Relaxed structures: amorphous Co41Fe40B19

A learned potential made each cell by melting and quenching, and DFT then relaxed it at 0 K.

A cell of the glass, with its volume free (19 B, 41 Co and 40 Fe atoms), relaxed in r2SCAN:
100
Lattice="10.0839 0 0 0 10.0839 0 0 0 10.0839" pbc="T T T"
Fe 0.19 1.759 0.244
Fe 8.799 3.908 0.229
Fe 5.481 5.914 0.235
B 2.766 7.838 0.199
Co 4.895 0.759 0.558
Fe 8.705 9.779 0.565
Fe 7.259 2.086 0.711
Fe 1.54 6.07 0.708
Fe 2.659 2.046 0.756
Fe 3.414 4.352 0.992
Co 7.828 6.075 1.101
B 9.668 5.519 1.355
Co 5.92 8.592 1.399
Co 9.673 7.61 1.514
Fe 0.8 3.832 1.708
Co 6.438 4.204 1.697
Co 3.495 9.425 1.676
Fe 0.916 9.941 1.722
Co 3.931 6.802 1.755
B 7.771 8.029 1.858
Co 1.866 7.878 2.126
B 1.131 1.892 2.249
Co 4.87 2.615 2.167
Co 9.118 1.856 2.379
Fe 6.623 0.422 2.479
B 2.374 5.126 2.633
B 2.54 0.922 2.71
Fe 6.199 6.515 2.687
Co 8.57 4.365 2.873
Co 0.626 5.883 3.057
Fe 8.823 9.455 3.148
Co 2.617 2.961 3.187
Fe 4.323 4.848 3.198
Co 6.934 2.564 3.403
B 6.966 8.368 3.404
Co 4.403 0.97 3.574
Fe 8.507 6.791 3.562
Fe 4.813 8.621 3.57
Co 0.499 8.221 3.93
Fe 0.768 0.889 4.061
B 4.742 6.645 4.145
Fe 2.729 6.811 4.085
Co 2.593 9.492 4.207
Fe 0.256 3.427 4.258
Fe 6.492 4.681 4.34
Co 8.557 1.109 4.649
Co 2.248 4.674 4.889
Co 6.585 9.748 4.863
Fe 4.407 3.149 4.959
Fe 6.419 7.166 5.196
Co 0.422 6.204 5.319
Co 8.428 8.32 5.465
Fe 6.353 1.921 5.576
Co 2.333 2.264 5.6
Co 8.376 5.473 5.55
Co 8.31 3.189 5.732
Co 4.426 0.426 5.777
Co 4.524 5.486 5.751
Fe 4.215 8.131 5.923
Fe 1.829 7.859 6
Co 0.182 9.555 5.966
Co 0.178 1.774 6.254
B 6.089 3.789 6.4
B 6.437 5.5 6.467
Co 2.335 0.134 6.825
Co 0.438 4.249 6.797
Co 8.086 0.64 7.013
B 3.261 6.423 7.015
B 5.932 0.825 7.239
Co 2.829 4.357 7.175
B 9.448 6.014 7.159
Fe 6.431 8.864 7.185
Co 4.512 2.45 7.365
Co 7.624 6.828 7.458
B 1.075 8.741 7.714
Fe 7.943 4.496 7.773
Co 5.234 6.924 7.773
Fe 1.254 6.342 7.871
Fe 8.967 8.617 7.994
Fe 1.906 2.153 8.088
Fe 5.298 4.629 8.148
Co 4.36 0.044 8.158
Fe 6.89 2.432 8.215
Fe 9.43 2.717 8.182
Co 2.94 8.119 8.163
Co 0.22 0.413 8.357
B 3.368 3.494 9.005
B 8.48 1.142 9.134
B 3.752 1.679 9.124
Fe 6.68 0.093 9.211
B 7.306 5.752 9.248
Fe 3.305 5.929 9.182
Fe 1.288 4.122 9.347
Co 9.424 6.141 9.251
Fe 4.708 8.307 9.64
Fe 2.417 10.027 9.592
B 6.777 4.115 9.678
Fe 7.275 7.843 9.676
Fe 0.743 8.251 9.693
Co 5.085 3.062 9.925

A cell of the glass, with its volume free (19 B, 41 Co and 40 Fe atoms), relaxed in r2SCAN:
100
Lattice="10.0858 0 0 0 10.0858 0 0 0 10.0858" pbc="T T T"
B 0.318 6.612 0.048
Fe 8.459 5.546 0.386
B 4.705 7.543 0.4
Fe 9.712 8.602 0.587
Co 5.317 2.9 0.683
Fe 3.213 3.891 0.736
Co 1.204 4.966 0.809
Fe 5.604 5.652 0.818
Fe 7.559 9.414 1.021
Co 0.971 2.249 1.122
Co 1.859 7.457 1.13
Co 1.576 0.023 1.237
Co 7.301 1.594 1.293
B 9.003 2.572 1.445
B 7.961 7.303 1.513
Fe 5.388 0.487 1.614
Fe 3.694 8.937 1.77
Fe 7.118 4.001 1.915
Co 9.903 6.629 2.02
Co 3.898 6.502 2.104
Co 6.011 7.924 2.09
Co 3.359 1.612 2.178
Fe 9.346 0.512 2.323
Co 9.681 4.242 2.402
Co 1.956 3.43 2.792
Fe 4.383 4.15 2.798
Co 0.941 8.687 2.92
B 5.767 5.793 3.002
Co 1.907 5.685 3.097
Fe 8.549 8.387 3.13
Co 7.798 6.091 3.2
B 2.592 9.993 3.175
Fe 5.66 2.14 3.27
Co 1.078 1.228 3.532
Co 8.228 2.425 3.473
Fe 7.028 0.079 3.587
Fe 2.886 7.789 3.933
Fe 4.558 9.817 3.961
B 8.694 4.422 4.154
Co 6.626 4.231 4.284
Fe 10.058 6.351 4.384
Co 3.272 1.858 4.46
Co 0.322 3.243 4.481
Co 4.203 5.792 4.513
Fe 6.086 7.505 4.462
B 8.268 7.442 4.983
Fe 10.044 8.795 4.967
Fe 2.467 4.042 5.083
B 2.18 6.101 5.11
Co 2.146 9.745 5.126
Fe 9.322 1.095 5.189
Fe 4.818 3.384 5.261
B 5.852 9.441 5.537
Fe 6.554 1.529 5.579
Co 7.876 9.327 5.743
Co 8.447 3.22 5.842
Fe 7.842 5.557 5.796
Fe 4.207 8.022 6.123
Co 0.377 4.878 6.169
Co 4.301 0.667 6.323
Co 1.481 7.503 6.295
Fe 1.779 1.745 6.393
Co 5.431 5.579 6.45
Co 6.774 7.519 6.774
Fe 9.284 7.255 6.904
Co 3.084 5.637 6.958
Fe 3.727 3.131 7.159
Fe 6.568 3.57 7.154
B 1.792 3.868 7.215
Fe 0.063 9.892 7.194
Fe 2.525 9.419 7.346
Co 7.958 1.141 7.46
Fe 9.876 2.532 7.585
Co 6.129 9.605 7.555
Co 8.858 4.731 7.923
B 2.754 7.379 7.886
B 3.208 1.362 8.069
Co 6.936 5.731 8.338
B 4.24 10.019 8.318
Co 4.835 7.189 8.4
Fe 5.524 1.693 8.501
Fe 0.939 5.441 8.476
Fe 8.336 8.916 8.496
B 2.872 4.38 8.617
Co 0.902 7.923 8.71
Co 4.886 4.572 8.796
B 9.089 6.826 8.928
Co 1.309 0.451 9.031
Co 1.798 2.752 8.976
B 3.848 2.801 9.163
B 7.181 0.517 9.32
Fe 7.648 2.748 9.35
Fe 3.084 8.71 9.547
Fe 3.101 6.182 9.665
Fe 9.298 0.966 9.831
B 6.65 4.358 9.848
Fe 6.971 7.46 9.776
Fe 5.476 9.337 9.783
Co 9.715 3.594 9.876
Co 3.54 0.993 10.067

A cell of the glass, with its volume free (19 B, 41 Co and 40 Fe atoms), relaxed in r2SCAN:
100
Lattice="10.0747 0 0 0 10.0747 0 0 0 10.0747" pbc="T T T"
Fe 5.708 1.928 0.04
Fe 3.737 0.264 0.093
Fe 7.726 3.141 0.065
Co 10.031 3.807 0.061
B 7.586 1.082 0.176
Fe 1.428 6.117 0.322
Co 1.353 1.912 0.443
Fe 0.956 9.711 0.362
Fe 3.542 2.775 0.506
Co 8.683 5.623 0.49
B 1.895 4.03 0.652
Co 9.853 7.793 0.921
Fe 7.311 7.836 0.96
Co 6.224 9.892 1.024
Fe 5.547 4.07 1.337
Co 4.964 6.699 1.338
Fe 2.735 8.097 1.413
Fe 8.822 0.152 1.654
B 6.866 5.973 1.776
Fe 3.178 5.133 1.921
Co 2.597 0.329 2.228
Co 9.527 2.559 2.181
Fe 7.808 4.218 2.175
Fe 0.583 4.765 2.242
B 0.656 0.944 2.319
Fe 4.701 1.375 2.335
Fe 7.106 1.8 2.377
Fe 2.017 2.775 2.521
B 4.006 3.352 2.571
Co 4.746 8.951 2.56
Fe 8.924 6.491 2.665
B 8.284 8.508 2.716
B 5.659 5.443 2.994
Co 1.503 6.758 2.981
Fe 0.364 8.988 3.009
Co 6.517 7.309 3.383
Co 3.948 6.78 3.454
Co 6.843 9.785 3.633
B 9.304 4.214 3.687
Fe 5.739 3.471 3.831
B 8.022 3.077 3.891
Co 2.664 8.592 3.939
Fe 9.34 1.167 4.138
B 5.62 1.335 4.25
Co 3.554 2.306 4.279
Co 2.775 4.676 4.314
Fe 7.553 5.238 4.318
Fe 1.722 0.777 4.402
Co 0.852 3.178 4.507
Co 4.133 0.08 4.718
Co 0.147 5.748 4.669
Fe 8.604 7.802 4.679
B 0.877 7.784 4.761
Fe 5.139 5.702 5.074
Co 7.275 1.805 5.156
B 8.035 9.918 5.304
B 4.374 3.828 5.427
Fe 5.118 8.111 5.399
B 6.915 6.872 5.472
Fe 2.616 6.701 5.571
Co 9.997 9.413 5.586
Co 8.913 3.471 5.823
Co 6.195 0.019 6.167
Co 5.004 2.058 6.169
B 3.057 0.969 6.273
Fe 6.519 4.084 6.308
Co 0.708 1.391 6.402
Fe 2.537 2.949 6.39
Co 2.201 9.107 6.353
Co 1.215 4.815 6.451
Fe 8.562 5.868 6.46
Fe 0.414 7.345 6.786
Fe 7.846 8.459 6.908
Co 8.611 0.761 7.062
Co 3.937 4.793 7.085
Co 6.33 6.423 7.407
Co 4.08 7.291 7.485
B 5.759 8.488 7.52
Co 4.155 9.803 7.489
Co 7.098 2.296 7.791
Co 0.037 3.089 7.795
Co 0.196 9.401 8.02
Fe 2.234 6.184 8.128
Fe 1.997 1.002 8.33
Co 4.12 2.062 8.255
Co 8.024 4.524 8.299
Co 0.105 5.427 8.437
Fe 6.3 0.163 8.595
Co 2.134 3.708 8.688
Fe 5.547 3.908 8.681
Fe 8.663 7.1 8.763
B 6.862 8.038 8.836
Fe 2.401 8.539 8.84
B 0.595 7.504 8.973
Fe 9.42 1.44 9.289
Co 8.354 9.42 9.483
Fe 4.965 8.308 9.62
Co 3.849 5.126 9.677
Fe 6.484 5.868 9.704
B 3.397 6.985 9.821

A cell of the glass, with its volume free (19 B, 41 Co and 40 Fe atoms), relaxed in r2SCAN:
100
Lattice="10.1049 0 0 0 10.1049 0 0 0 10.1049" pbc="T T T"
Co 6.159 8.698 0.315
B 4.964 2.681 0.379
Fe 8.031 0.036 0.461
B 6.282 4.113 0.465
Co 9.433 2.338 0.61
Co 9.859 5.675 0.608
Co 2.18 0.411 0.685
Fe 3.925 4.584 0.801
Co 1.512 3.338 1.104
Co 4.07 7.103 1.222
B 7.806 3.489 1.261
Co 1.217 8.137 1.404
B 6.439 7.123 1.522
Co 7.665 5.478 1.564
Co 4.031 9.389 1.613
Co 1.823 5.468 1.721
Fe 8.463 7.878 1.667
Fe 6.017 0.826 1.83
Co 9.876 9.954 1.775
Fe 3.575 1.879 1.9
Co 5.866 3.206 2.164
Co 8.134 1.891 2.503
Co 0.829 1.656 2.625
B 7.869 9.866 2.632
Fe 9.66 3.942 2.682
B 3.582 5.862 2.699
Fe 6.165 8.594 2.809
Fe 5.628 5.741 2.864
B 7.504 3.963 3.033
Fe 9.893 6.353 3.043
Fe 2.149 9.757 3.145
Co 3.635 3.95 3.224
Co 2.183 7.222 3.176
B 1.742 3.327 3.259
Co 4.6 0.263 3.632
B 4.832 2.279 3.605
Co 0.179 8.554 3.718
Fe 4.18 7.983 3.909
Fe 9.296 0.536 4.122
Co 2.787 1.76 4.243
Fe 8.027 8.18 4.204
Fe 6.879 0.803 4.286
Co 1.505 5.085 4.253
Co 7.933 5.541 4.271
Co 5.868 3.869 4.527
B 9.718 4.78 4.725
Co 0.474 2.749 4.827
Co 3.698 5.806 4.759
Fe 8.19 3.223 5.012
Co 5.896 6.64 5.058
Fe 1.941 7.942 5.288
Fe 1.176 0.448 5.529
Fe 5.788 9.142 5.51
Co 3.384 9.719 5.467
Fe 4.896 1.794 5.595
Fe 10.018 6.678 5.642
Fe 2.718 3.553 5.771
B 7.814 9.706 5.815
B 6.806 4.985 5.914
Co 9.642 8.944 6.09
Co 8.862 1.32 6.303
B 2.901 1.401 6.379
Co 0.572 4.395 6.518
Fe 7.521 7.559 6.476
Fe 4.668 4.679 6.581
Co 4.218 7.557 6.607
Co 2.308 6.052 6.723
Fe 8.54 5.309 6.99
Fe 6.566 0.855 7.097
Co 6.886 3.262 7.118
B 9.06 3.266 7.27
B 0.136 0.251 7.438
Fe 1.076 2.222 7.401
Fe 4.364 10.019 7.437
B 9.306 7.483 7.565
Fe 4.156 2.379 7.704
Co 6.268 5.921 7.658
Fe 1.297 8.305 7.656
Fe 8.309 9.367 8.055
Co 5.877 8.344 8.189
Co 2.251 0.401 8.287
Co 0.36 6.019 8.276
Fe 2.529 4.401 8.364
Fe 8.661 1.724 8.595
Co 4.028 6.285 8.617
Co 5.24 4.031 8.865
B 6.668 0.184 9.04
Fe 0.197 3.832 9.032
Fe 7.905 6.89 9.103
Fe 7.908 4.35 9.203
Fe 3.678 8.572 9.384
Fe 0.154 0.203 9.46
B 1.669 8.879 9.649
Fe 4.767 0.686 9.705
B 1.132 1.963 9.674
Co 3.068 2.522 9.684
Co 2.044 6.705 9.731
Fe 9.841 8.012 9.693
Co 6.862 2.163 10.036
Fe 5.858 6.089 10.052
